Relaxed structures from a DFT study of a Si dangling bond (backed by two N and one O) near the interface of Si2N2O on Si(001)

They can include metastable forms and reference structures, such as a clean host or a free molecule. Learned potentials proposed many of the starting structures, and made any amorphous part.

A reaction's end (H9N50O25Si161, charge +1), relaxed in HSE06:
245
Lattice="11.5491 0 0 0 11.5491 0 -0.0578 0.2343 28.0609" pbc="T T T"
O 7.337 7.478 0.093
N 11.304 0.219 0.187
N 3.515 3.319 0.393
Si 9.508 3.908 0.73
Si 6.533 11.504 0.682
Si 1.38 0.323 0.889
Si 5.875 7.636 0.856
Si 1.351 7.75 0.903
Si 9.671 0.098 1.02
Si 5.119 3.697 0.963
Si 10.469 7.801 1.008
Si 2.079 4.024 1.154
Si 1.895 9.795 2.03
Si 5.827 1.809 2.136
Si 9.622 5.863 2.093
Si 5.958 9.649 2.091
Si 5.583 5.722 2.196
Si 9.53 2.067 2.267
Si 9.747 9.666 2.267
Si 1.686 2.078 2.404
Si 1.921 5.983 2.376
Si 3.897 9.76 3.374
Si 3.814 1.913 3.495
Si 7.642 5.814 3.454
Si 7.634 1.992 3.615
Si 11.473 5.77 3.605
Si 7.774 9.616 3.576
Si 0.093 9.747 3.615
Si 11.373 2.03 3.742
Si 3.825 5.931 3.7
Si 3.827 0.04 4.89
Si 3.834 3.881 4.872
Si 7.672 3.943 4.909
Si 7.68 7.702 4.918
Si 11.534 7.763 4.917
Si 3.864 7.902 4.917
Si 7.7 11.576 4.919
Si 11.516 0.068 5.017
Si 11.484 3.939 5.049
Si 1.927 0.069 6.301
Si 5.757 0.059 6.259
Si 1.931 3.892 6.275
Si 5.742 3.936 6.255
Si 9.548 3.932 6.338
Si 9.605 7.749 6.297
Si 1.923 7.786 6.274
Si 5.766 7.802 6.303
Si 9.581 11.591 6.339
Si 5.761 2.007 7.611
Si 1.941 5.827 7.612
Si 5.733 5.841 7.639
Si 1.924 1.995 7.654
Si 9.582 1.992 7.667
Si 9.591 5.839 7.688
Si 1.899 9.696 7.659
Si 5.762 9.723 7.666
Si 9.579 9.672 7.688
Si -0.019 1.999 8.996
Si 3.848 2.022 8.995
Si 7.657 2.004 9.013
Si 0.013 5.799 8.982
Si 3.822 5.817 9.016
Si 7.651 5.832 9.025
Si -0.018 9.689 9.023
Si 3.83 9.714 9.021
Si 7.659 9.719 9.055
Si 0.007 7.72 10.322
Si 3.826 7.754 10.332
Si -0.017 0.092 10.363
Si 3.838 0.125 10.365
Si 7.661 0.117 10.407
Si -0.004 3.898 10.396
Si 3.817 3.903 10.416
Si 7.662 3.901 10.41
Si 7.645 7.762 10.357
Si 9.615 7.725 11.633
Si 9.615 0.104 11.725
Si 1.914 0.163 11.72
Si 5.722 7.726 11.707
Si 1.919 7.756 11.694
Si 5.728 0.128 11.771
Si 1.894 3.896 11.814
Si 5.735 3.881 11.789
Si 9.613 3.891 11.76
Si 1.909 9.741 12.949
Si 9.628 9.653 12.943
Si 5.698 9.677 12.985
Si 5.746 5.816 13.11
Si 1.922 5.869 13.113
Si 9.576 5.857 13.055
Si 9.658 1.98 13.174
Si 1.889 1.994 13.258
Si 5.721 2.01 13.251
Si 7.672 9.546 14.201
Si 3.775 9.695 14.335
Si 0.003 9.824 14.273
Si 11.493 5.989 14.386
Si 7.734 1.942 14.522
Si 3.852 5.798 14.505
Si 7.676 5.78 14.46
Si 3.789 1.982 14.703
Si 11.516 2.035 14.686
Si 7.663 11.37 15.59
Si 3.776 7.801 15.715
Si 7.599 7.753 15.724
Si -0.021 7.996 15.661
Si -0.003 4.184 15.845
Si 7.816 3.894 15.893
Si 3.799 11.438 15.905
Si 11.439 11.489 15.935
Si 3.806 3.998 16.079
Si 9.555 8.226 16.9
Si 5.849 10.684 16.887
Si 1.853 7.861 17.075
Si 5.653 8.17 17.051
Si 5.897 3.663 17.221
Si 9.369 11.119 17.162
Si 9.728 4.426 17.307
Si 1.795 4.635 17.32
Si 1.829 11.097 17.251
O 9.306 0.995 18.021
N 1.687 6.297 18.022
N 1.906 9.441 17.977
N 9.104 9.59 18.044
N 6.09 2.188 18.259
H 10.043 3.36 18.279
Si 9.765 6.587 18.45
O 5.326 7.253 18.418
O 1.491 3.494 18.488
N 1.938 0.649 18.606
N 6.307 4.68 18.623
Si 6.158 0.491 18.716
N 8.261 7.16 19.089
Si 1.73 2.196 19.412
Si 5.504 5.969 19.411
Si 8.849 1.452 19.491
Si 6.641 3.253 19.502
Si 8.302 8.854 19.462
N 11.022 7.044 19.633
N 4.862 11.214 19.601
Si 3.32 0.339 19.701
Si 1.115 6.552 19.666
Si 1.662 9.45 19.676
N 7.494 0.48 19.878
H 7.91 6.681 19.911
O 6.822 9.395 19.932
N 3.366 2.045 19.97
N 8.243 3.01 19.973
N 4.111 5.125 19.993
O 0.091 9.655 20.038
N 2.108 7.904 20.331
O 10.109 1.162 20.474
N 2.536 10.619 20.607
Si 4.118 3.41 20.652
Si 10.849 8.397 20.705
Si 5.516 10.018 20.741
O 5.707 3.11 20.841
N 1.344 5.309 20.773
O 6.26 6.471 20.822
N 0.803 2.479 20.943
N 9.234 8.802 20.927
Si 3.001 5.469 21.232
N 4.728 8.599 21.429
Si 7.486 0.338 21.588
Si 10.837 2.073 21.595
Si 8.424 3.26 21.682
O 10.035 3.488 21.811
Si 1.343 3.901 21.769
Si 3.079 8.13 21.786
N 3.058 3.874 21.877
N 6.018 11.144 21.993
H 7.683 4.43 22.13
Si 5.906 7.455 22.09
O -0.037 8.174 22.177
Si 2.433 10.765 22.275
N 8.703 10.978 22.345
N 8.035 1.768 22.497
N 3.066 6.583 22.499
Si 8.679 9.291 22.461
N 7.166 8.477 22.728
O 1.086 11.436 22.835
O 3.6 11.719 22.765
N 2.577 9.245 22.981
Si 5.129 0.33 23.227
N 10.755 1.421 23.246
Si 9.117 0.712 23.411
N 5.159 2.042 23.397
H 6.029 2.552 23.369
N 0.797 4.243 23.418
N 5.385 6.402 23.462
H 6.778 8.823 23.605
Si 11.082 8.06 23.73
Si 0.837 1.141 23.801
O 7.942 6.053 23.862
N 10.519 6.488 23.944
N 9.723 9.12 23.898
N 2.192 2.148 23.996
Si 3.781 5.999 23.973
Si 3.873 2.642 24.303
N 3.49 4.343 24.445
Si 11.299 5.083 24.392
Si 6.526 5.997 24.615
Si 2.168 9.323 24.63
Si 1.881 3.746 24.695
Si 9.197 5.936 24.827
N 0.855 8.192 24.838
N 5.403 11.369 24.827
H 1.702 10.652 24.893
N 8.509 11.567 24.911
N 9.866 4.349 25.016
H 5.197 10.431 25.14
O 6.542 4.513 25.267
Si 9.204 10.034 25.254
N 3.206 6.825 25.38
O 0.642 0.764 25.536
O 6.447 7.167 25.75
N 0.731 5.469 25.812
O 3.393 9.329 25.762
Si 1.513 6.964 25.851
N 4.126 2.098 25.97
H 1.481 0.869 26.051
Si 5.421 0.998 26.066
N 6.864 1.976 26.131
O 8.127 9.199 26.14
O 8.905 6.675 26.244
O 10.464 10.512 26.194
N 9.793 1.741 26.289
N 1.651 3.231 26.348
Si 8.239 0.988 26.367
Si 9.759 3.445 26.447
Si 10.9 0.477 26.601
Si 6.879 3.638 26.613
Si 7.708 7.716 26.608
Si 3.524 7.96 26.651
Si 2.973 2.474 27.165
Si 0.807 4.411 27.261
N 8.379 3.872 27.376
N 1.967 7.637 27.381
O 5.44 11.703 27.466
O 5.792 4.215 27.615
O 2.318 1.01 27.672
N 10.795 3.984 27.688
O 4.694 8.029 27.724
H 10.009 8.178 27.656
N 8.14 0.307 28.001

A reaction's end (H9N50O25Si161, charge +1), relaxed in HSE06:
245
Lattice="11.5491 0 0 0 11.5491 0 -0.0578 0.2343 28.0609" pbc="T T T"
O 7.301 7.5 0.084
N 11.315 0.226 0.182
N 3.501 3.357 0.367
Si 9.492 3.913 0.738
Si 6.535 11.517 0.672
Si 1.374 0.343 0.897
Si 5.098 3.714 0.949
Si 5.857 7.656 0.872
Si 9.689 0.106 0.994
Si 1.322 7.75 0.971
Si 10.443 7.803 1.024
Si 2.072 4.017 1.161
Si 1.885 9.815 2.045
Si 5.81 1.823 2.124
Si 9.606 5.863 2.105
Si 5.944 9.672 2.096
Si 5.563 5.73 2.197
Si 9.52 2.065 2.262
Si 9.738 9.685 2.264
Si 1.667 2.081 2.427
Si 1.903 5.964 2.399
Si 3.885 9.765 3.385
Si 3.803 1.92 3.495
Si 7.624 5.823 3.458
Si 7.62 1.997 3.605
Si 11.452 5.774 3.622
Si 7.766 9.623 3.574
Si 0.078 9.751 3.622
Si 3.815 5.937 3.711
Si 11.352 2.047 3.754
Si 3.818 0.05 4.894
Si 3.825 3.883 4.878
Si 7.658 3.945 4.906
Si 7.669 7.712 4.92
Si 11.522 7.771 4.926
Si 3.855 7.908 4.925
Si 7.687 11.585 4.916
Si 11.504 0.079 5.019
Si 11.465 3.946 5.067
Si 1.917 0.075 6.302
Si 5.748 0.064 6.261
Si 1.921 3.898 6.279
Si 5.733 3.94 6.259
Si 9.528 3.941 6.347
Si 1.913 7.792 6.279
Si 5.758 7.807 6.308
Si 9.592 7.755 6.303
Si 9.568 11.597 6.338
Si 5.753 2.011 7.614
Si 1.933 5.832 7.616
Si 5.727 5.846 7.643
Si 1.915 2 7.657
Si 9.571 1.997 7.67
Si 9.578 5.846 7.695
Si 1.891 9.703 7.661
Si 5.755 9.728 7.669
Si 9.569 9.679 7.689
Si 3.841 2.025 8.997
Si 7.649 2.007 9.018
Si 11.522 2.003 8.997
Si 0.004 5.804 8.984
Si 3.816 5.821 9.018
Si 7.642 5.838 9.032
Si 3.822 9.718 9.023
Si 11.522 9.694 9.023
Si 7.651 9.724 9.058
Si 0.001 7.725 10.323
Si 3.821 7.758 10.333
Si -0.022 0.096 10.363
Si 3.833 0.129 10.366
Si 7.655 0.12 10.41
Si -0.01 3.901 10.398
Si 3.813 3.906 10.417
Si 7.657 3.904 10.414
Si 7.64 7.768 10.362
Si 9.611 7.729 11.636
Si 9.611 0.106 11.725
Si 1.909 0.166 11.72
Si 5.715 7.73 11.709
Si 1.914 7.76 11.694
Si 5.722 0.13 11.773
Si 1.891 3.899 11.813
Si 5.73 3.884 11.791
Si 9.609 3.894 11.762
Si 1.906 9.744 12.949
Si 9.626 9.657 12.946
Si 5.692 9.68 12.988
Si 5.744 5.819 13.11
Si 1.921 5.872 13.112
Si 9.575 5.86 13.056
Si 9.656 1.98 13.172
Si 1.888 1.996 13.258
Si 5.719 2.011 13.251
Si 7.668 9.546 14.2
Si 3.77 9.699 14.339
Si 0.004 9.829 14.275
Si 11.495 5.99 14.386
Si 7.733 1.937 14.519
Si 3.851 5.802 14.505
Si 7.674 5.779 14.46
Si 3.789 1.984 14.702
Si 11.515 2.036 14.683
Si 7.661 11.368 15.592
Si 3.778 7.804 15.717
Si 7.602 7.752 15.723
Si -0.016 7.998 15.659
Si -0.001 4.182 15.84
Si 7.818 3.889 15.886
Si 3.8 11.443 15.908
Si 11.446 11.494 15.938
Si 3.812 3.999 16.075
Si 9.561 8.225 16.896
Si 5.848 10.684 16.891
Si 1.855 7.864 17.076
Si 5.657 8.17 17.051
Si 5.904 3.657 17.217
Si 9.375 11.119 17.156
Si 9.73 4.421 17.301
Si 1.801 4.623 17.311
Si 1.836 11.104 17.259
O 9.302 0.998 18.006
N 1.682 6.288 18.011
N 1.905 9.449 17.981
N 9.119 9.59 18.041
N 6.092 2.189 18.262
H 10.05 3.357 18.273
Si 9.764 6.582 18.443
O 5.332 7.245 18.416
O 1.513 3.474 18.476
N 1.938 0.626 18.638
N 6.334 4.677 18.611
Si 6.154 0.494 18.719
N 8.263 7.16 19.08
Si 1.745 2.189 19.419
Si 5.515 5.951 19.393
Si 8.861 1.453 19.482
Si 6.662 3.253 19.5
Si 8.32 8.853 19.455
Si 1.101 6.538 19.648
N 11.015 7.038 19.636
N 4.856 11.203 19.606
Si 3.313 0.319 19.744
Si 1.642 9.464 19.677
N 7.496 0.489 19.873
H 7.914 6.682 19.903
O 6.849 9.409 19.922
N 3.381 2.027 19.982
N 8.264 3.013 19.968
N 4.118 5.096 19.954
O 0.073 9.653 20.035
N 2.098 7.902 20.293
O 10.13 1.156 20.448
Si 4.136 3.39 20.657
N 1.337 5.287 20.748
Si 10.845 8.391 20.71
Si 5.545 10.025 20.728
N 2.507 10.606 20.665
O 5.728 3.115 20.841
O 6.267 6.435 20.817
N 0.829 2.465 20.943
N 9.232 8.785 20.934
Si 2.996 5.441 21.17
N 4.769 8.58 21.357
Si 7.507 0.345 21.584
Si 10.869 2.038 21.591
Si 8.461 3.254 21.679
Si 3.133 8.108 21.674
O 10.073 3.464 21.805
Si 1.345 3.89 21.779
N 3.068 3.879 21.872
N 6.038 11.146 21.987
H 7.733 4.431 22.129
Si 5.922 7.441 22.064
O -0.03 8.193 22.187
N 8.716 10.974 22.33
N 3.086 6.575 22.414
Si 2.455 10.722 22.351
N 8.064 1.765 22.492
Si 8.671 9.295 22.461
N 7.168 8.458 22.724
O 3.632 11.707 22.74
N 2.706 9.164 22.961
O 1.161 11.242 23.116
Si 5.155 0.357 23.21
N 10.808 1.354 23.197
Si 9.158 0.701 23.401
N 5.145 2.073 23.377
H 6.026 2.567 23.415
N 0.797 4.282 23.428
N 5.367 6.404 23.455
H 6.821 8.722 23.644
Si 11.043 8.095 23.728
Si 0.841 1.044 23.948
Si 3.755 5.977 23.887
O 7.922 6.056 23.871
N 9.691 9.131 23.913
N 2.191 2.154 23.966
N 10.506 6.511 23.96
Si 3.865 2.646 24.315
Si 11.286 5.1 24.407
N 3.461 4.384 24.476
Si 2.446 8.702 24.521
Si 6.503 5.98 24.616
Si 1.86 3.7 24.676
Si 9.18 5.946 24.837
N 0.812 8.255 24.84
N 5.459 11.417 24.808
N 8.525 11.588 24.903
N 9.857 4.363 25.028
H 5.462 10.455 25.103
H 3.069 11.539 25.071
N 3.072 7.087 25.168
O 6.52 4.497 25.257
Si 9.178 10.049 25.281
O 0.57 0.657 25.496
H 2.562 11.53 25.6
O 6.396 7.144 25.755
O 3.268 9.399 25.785
N 0.667 5.513 25.869
Si 1.353 7.015 25.921
N 4.148 2.142 25.978
Si 5.434 1.026 26.072
N 6.877 1.99 26.149
O 8.036 9.206 26.09
O 8.872 6.7 26.242
N 9.801 1.747 26.323
N 1.629 3.25 26.338
O 10.372 10.484 26.302
Si 8.261 1 26.372
Si 9.756 3.439 26.46
Si 10.957 0.463 26.565
Si 6.876 3.648 26.622
Si 7.66 7.726 26.595
Si 3.454 8.054 26.714
Si 2.947 2.46 27.159
Si 0.791 4.405 27.281
N 8.373 3.899 27.377
N 1.945 7.612 27.415
O 5.449 11.696 27.45
O 5.794 4.251 27.616
N 10.781 3.989 27.706
O 4.664 8.055 27.718
H 10.012 8.159 27.661
O 2.402 1.044 27.799
N 8.135 0.308 28.004
